Relaxed crystal structures

PtMo12S24 (P3m1), relaxed in HSE06+D3:
{"group": "P3m1", "cell": {"a": 6.245, "c": 18.37}, "sites": [["Pt", "1a", 0, 0, 0.2629], ["Mo", "1a", 0, 0, 0.11], ["Mo", "3d", 0.5017, 0.4983, 0.1051], ["S", "1c", "2/3", "1/3", 0.0204], ["S", "3d", 0.1634, 0.8366, 0.0232], ["S", "1c", "2/3", "1/3", 0.1907], ["S", "3d", 0.1779, 0.8221, 0.1922], ["S", "1a", 0, 0, 0.3818], ["S", "3d", 0.5008, 0.4992, 0.3788], ["Mo", "1b", "1/3", "2/3", 0.4629], ["Mo", "3d", 0.8318, 0.1682, 0.464], ["S", "1a", 0, 0, 0.5475], ["S", "3d", 0.4992, 0.5008, 0.548], ["S", "1b", "1/3", "2/3", 0.7012], ["S", "3d", 0.8334, 0.1666, 0.701], ["Mo", "1c", "2/3", "1/3", 0.785], ["Mo", "3d", 0.1667, 0.8333, 0.7852], ["S", "1b", "1/3", "2/3", 0.8696], ["S", "3d", 0.8332, 0.1668, 0.8693]]}

Ag2Mo4S9 (P21), relaxed in HSE06+D3:
{"group": "P2_1", "cell": {"a": 5.395, "b": 6.228, "c": 16.118, "beta": 82.72}, "sites": [["Ag", "2a", -0.0155, 0.4004, -0.0621], ["Ag", "2a", 0.4887, 0.25, 0.0087], ["S", "2a", 0.1943, 0.5182, 1.0519], ["S", "2a", 0.4419, 0.0895, 0.2163], ["S", "2a", 0.4431, 0.5888, 0.2167], ["S", "2a", 0.9378, 0.336, 0.2171], ["S", "2a", 0.9401, 0.8419, 0.218], ["Mo", "2a", 0.7355, 0.0901, 0.315], ["Mo", "2a", 0.7377, 0.5879, 0.3139], ["Mo", "2a", 0.2366, 0.339, 0.3133], ["Mo", "2a", 0.2392, 0.8391, 0.3137], ["S", "2a", 0.3651, 0.0896, 0.4111], ["S", "2a", 0.3676, 0.5884, 0.4106], ["S", "2a", 0.8677, 0.3396, 0.4113], ["S", "2a", 0.8684, 0.8384, 0.4107]]}

PdMo13S26 (R3), relaxed in HSE06+D3:
{"group": "R3", "cell": {"a": 11.262, "c": 18.779}, "sites": [["Pd", "3a", 0, 0, 0.1467], ["Mo", "3a", 0, 0, 0.0029], ["Mo", "9b", 0.2321, 0.9216, 0.0008], ["Mo", "9b", 0.3095, 0.2328, -0.0001], ["Mo", "9b", 0.4639, 0.8491, 0.0054], ["Mo", "9b", 0.6162, 0.462, 0.0006], ["S", "3a", 0, 0, 0.2625], ["S", "3a", 0, 0, 0.4211], ["S", "9b", 0.5665, 0.589, 0.0854], ["S", "9b", 0.6451, 0.8995, 0.0852], ["S", "9b", 0.7951, 0.5116, 0.0831], ["S", "9b", 0.9442, 0.1383, 0.0835], ["S", "9b", 0.5606, 0.5884, -0.0807], ["S", "9b", 0.6375, 0.896, -0.081], ["S", "9b", 0.7949, 0.5122, -0.0827], ["S", "9b", 0.9501, 0.1277, -0.0807]]}

PdMo13S26 (R3), relaxed in r2SCAN+rVV10:
{"group": "R3", "cell": {"a": 11.476, "c": 19.511}, "sites": [["Pd", "3a", 0, 0, 0.146], ["Mo", "3a", 0, 0, 0.004], ["Mo", "9b", 0.2318, 0.9219, 0.001], ["Mo", "9b", 0.3092, 0.2324, 0.0005], ["Mo", "9b", 0.4632, 0.8482, 0.0034], ["Mo", "9b", 0.616, 0.4618, 0.0006], ["S", "3a", 0, 0, 0.2605], ["S", "3a", 0, 0, 0.4162], ["S", "9b", 0.5649, 0.5886, 0.0817], ["S", "9b", 0.643, 0.8985, 0.0817], ["S", "9b", 0.7947, 0.5114, 0.0803], ["S", "9b", 0.945, 0.1369, 0.0819], ["S", "9b", 0.5623, 0.5891, -0.0783], ["S", "9b", 0.6392, 0.8967, -0.0783], ["S", "9b", 0.7951, 0.5126, -0.0795], ["S", "9b", 0.9499, 0.1271, -0.0771]]}

NiMo13S26 (R3), relaxed in HSE06+D3:
{"group": "R3", "cell": {"a": 11.248, "c": 18.135}, "sites": [["Ni", "3a", 0, 0, 0.1399], ["Mo", "3a", 0, 0, 0.0009], ["Mo", "9b", 0.2309, 0.9216, 0], ["Mo", "9b", 0.3084, 0.2322, -0.0004], ["Mo", "9b", 0.4631, 0.8482, 0.0022], ["Mo", "9b", 0.6161, 0.462, 0], ["S", "3a", 0, 0, 0.2535], ["S", "3a", 0, 0, 0.4205], ["S", "9b", 0.5654, 0.5896, 0.0865], ["S", "9b", 0.6427, 0.8984, 0.0866], ["S", "9b", 0.7952, 0.5122, 0.0854], ["S", "9b", 0.9462, 0.1343, 0.0869], ["S", "9b", 0.5628, 0.5891, -0.0848], ["S", "9b", 0.6396, 0.8971, -0.085], ["S", "9b", 0.795, 0.5125, -0.0858], ["S", "9b", 0.9495, 0.1278, -0.0848]]}

PdMo13S26 (R3), relaxed in HSE06+D3:
{"group": "R3", "cell": {"a": 11.261, "c": 18.488}, "sites": [["Pd", "3a", 0, 0, 0.8467], ["Mo", "3a", 0, 0, -0.0014], ["Mo", "9b", 0.2331, 0.923, 0.0011], ["Mo", "9b", 0.3084, 0.2322, 0], ["Mo", "9b", 0.4618, 0.8461, 0.0007], ["Mo", "9b", 0.6154, 0.462, -0.0018], ["S", "3a", 0, 0, 0.2502], ["S", "3a", 0, 0, 0.418], ["S", "9b", 0.5636, 0.5875, 0.0844], ["S", "9b", 0.6408, 0.8971, 0.0849], ["S", "9b", 0.7946, 0.5121, 0.0819], ["S", "9b", 0.9486, 0.1268, 0.0831], ["S", "9b", 0.562, 0.5898, -0.0842], ["S", "9b", 0.6404, 0.8959, -0.0833], ["S", "9b", 0.7958, 0.5132, -0.0853], ["S", "9b", 0.9459, 0.1375, -0.0837]]}

Au2Mo4S9 (P21), relaxed in HSE06+D3:
{"group": "P2_1", "cell": {"a": 5.385, "b": 6.238, "c": 16.213, "beta": 82.18}, "sites": [["Au", "2a", 0.0511, 0.44, -0.0805], ["Au", "2a", 0.5117, 0.2834, 0.004], ["S", "2a", 0.1939, 0.5275, 0.0422], ["S", "2a", 0.45, 0.133, 0.2179], ["S", "2a", 0.4498, 0.6309, 0.2175], ["S", "2a", 0.9456, 0.3791, 0.2185], ["S", "2a", 0.9497, 0.8846, 0.2199], ["Mo", "2a", 0.7403, 0.1343, 0.316], ["Mo", "2a", 0.7421, 0.6299, 0.3144], ["Mo", "2a", 0.2411, 0.3818, 0.3144], ["Mo", "2a", 0.2464, 0.8822, 0.3146], ["S", "2a", 0.3673, 0.1329, 0.4118], ["S", "2a", 0.37, 0.631, 0.4111], ["S", "2a", 0.8694, 0.3831, 0.4119], ["S", "2a", 0.8709, 0.8811, 0.4106]]}

PdMo13S26 (P-3), relaxed in HSE06+D3:
{"group": "P-3", "cell": {"a": 11.247, "c": 12.43}, "sites": [["Pd", "2d", "1/3", "2/3", 0.4679], ["Mo", "2d", "1/3", "2/3", 0.2463], ["Mo", "6g", 0.5651, 0.5883, 0.2389], ["Mo", "6g", 0.6426, 0.8992, 0.2397], ["Mo", "6g", 0.7965, 0.5149, 0.2358], ["Mo", "6g", 0.9494, 0.1286, 0.24], ["S", "2d", "2/3", "1/3", 0.3547], ["S", "2d", "2/3", "1/3", 0.1119], ["S", "6g", 0.8946, 0.2552, 0.3638], ["S", "6g", 0.9723, 0.5633, 0.3638], ["S", "6g", 0.1284, 0.1783, 0.3654], ["S", "6g", 0.2786, 0.8055, 0.3671], ["S", "6g", 0.8992, 0.2561, 0.1131], ["S", "6g", 0.9764, 0.5653, 0.113], ["S", "6g", 0.1283, 0.1789, 0.1152], ["S", "6g", 0.2829, 0.7925, 0.1186]]}

PdMo13S26 (P-1), relaxed in HSE06+D3:
{"group": "P-1", "cell": {"a": 11.253, "b": 11.251, "c": 12.486, "alpha": 87.93, "beta": 91.58, "gamma": 120}, "sites": [["Pd", "2i", 0.0361, 0.9109, 0.4661], ["Mo", "2i", 0.0298, 0.9262, 0.2424], ["Mo", "2i", 0.2615, 0.8504, 0.2381], ["Mo", "2i", 0.4906, 0.7741, 0.2387], ["Mo", "2i", 0.719, 0.6962, 0.2379], ["Mo", "2i", 0.952, 0.6179, 0.2381], ["Mo", "2i", 0.1827, 0.5438, 0.2387], ["Mo", "2i", 0.4133, 0.4666, 0.2389], ["Mo", "2i", 0.6447, 0.39, 0.2391], ["Mo", "2i", 0.8749, 0.3119, 0.2378], ["Mo", "2i", 0.1077, 0.2392, 0.2354], ["Mo", "2i", 0.3385, 0.1613, 0.2378], ["Mo", "2i", 0.5673, 0.0825, 0.2385], ["Mo", "2i", 0.7948, 0.0043, 0.2353], ["S", "2i", 0.9764, 0.0592, 0.3568], ["S", "2i", 0.7481, 0.1283, 0.362], ["S", "2i", 0.5188, 0.2074, 0.3635], ["S", "2i", 0.2859, 0.2833, 0.3623], ["S", "2i", 0.0566, 0.36, 0.362], ["S", "2i", 0.8257, 0.4348, 0.3633], ["S", "2i", 0.5935, 0.5134, 0.3636], ["S", "2i", 0.3638, 0.5908, 0.3636], ["S", "2i", 0.1334, 0.6677, 0.3632], ["S", "2i", 0.8919, 0.7291, 0.3641], ["S", "2i", 0.672, 0.8224, 0.3623], ["S", "2i", 0.4423, 0.8983, 0.3634], ["S", "2i", 0.2254, 0.9796, 0.3641], ["S", "2i", 0.9769, 0.0576, 0.1156], ["S", "2i", 0.7437, 0.1379, 0.1126], ["S", "2i", 0.5152, 0.2154, 0.1142], ["S", "2i", 0.2855, 0.2929, 0.1127], ["S", "2i", 0.0529, 0.3699, 0.1127], ["S", "2i", 0.8213, 0.4441, 0.114], ["S", "2i", 0.5906, 0.5212, 0.1144], ["S", "2i", 0.3603, 0.5989, 0.1147], ["S", "2i", 0.1302, 0.6757, 0.1141], ["S", "2i", 0.9004, 0.7536, 0.1165], ["S", "2i", 0.6662, 0.8278, 0.1127], ["S", "2i", 0.4384, 0.9068, 0.1141], ["S", "2i", 0.2055, 0.9828, 0.1165]]}
